Computed properties of BeLi2SiTe4 (I-42m)

BeLi2SiTe4 was modelled from BeCu2SiTe4 (I-42m; itself a constructed crystal) by replacing Cu by Li.

Method
Structure relaxed by r2SCAN in the program VASP. Also run on that structure: the hybrid HSE06 (VASP). Relaxed separately: PBEsol (GPAW) and the machine-learned potential MACE-MPA-0.

Computing times, on virtual CPUs of a shared AMD EPYC server
Method | k-points | One run
r2SCAN (VASP) | 9×9×9 | not given
r2SCAN (GPAW) | 9×9×9 | 4.1 min on 8 CPUs
PBEsol (GPAW) | 9×9×9 | 3.3 min on 2 CPUs
mBEEF (VASP) | 9×9×9 | not given
HSE06 (VASP) | 8×8×8 | not given
MACE-MPA-0 | n/a | under 1 s on 1 CPU
One run is the wall time to compute the 8-atom cell from scratch, at fixed geometry with those k-points, plus any analysis of its bands, orbitals and charges, which differs between methods. HSE06 (VASP) takes its exact exchange from every second k-point along each axis.

Spin-orbit coupling is left out of the properties listed below, though the crystal holds Te.

Properties
Property | Method and value
Band gap (eV) | r2SCAN gives 1.11, HSE06 gives 1.54, PBEsol gives 0.72
Formation energy (eV/atom) | r2SCAN gives −0.565, PBEsol gives −0.422, MACE-MPA-0 gives −0.479
Volume per atom (Å³) | r2SCAN gives 27.20, PBEsol gives 26.63, MACE-MPA-0 gives 27.65
Bulk modulus (GPa) | MACE-MPA-0 gives 31
Harmonic-mean electron mass (m_e) | r2SCAN gives 0.294, PBEsol gives 0.276

In r2SCAN the gap is direct; the valence edge is mainly Te p; the conduction edge is mainly Te p and Si s.

Stability
At 0 K, MACE-MPA-0 finds no imaginary vibration in a supercell of 64 atoms.

Structure
The crystal is tetragonal (I-42m). Its primitive cell in extended XYZ format, in Å:
8
Lattice="-2.895 2.895 6.4906 2.895 -2.895 6.4906 2.895 2.895 -6.4906" pbc="T T T"
Be 0 0 0
Si 0 0 6.491
Li 2.895 0 3.245
Li 0 2.895 3.245
Te -1.466 1.466 7.962
Te 1.466 1.466 5.019
Te 1.466 -1.466 7.962
Te 1.429 1.429 -1.471

Li has 4 Te at 2.71 Å; Be has 4 Te at 2.50 Å; Si has 4 Te at 2.54 Å.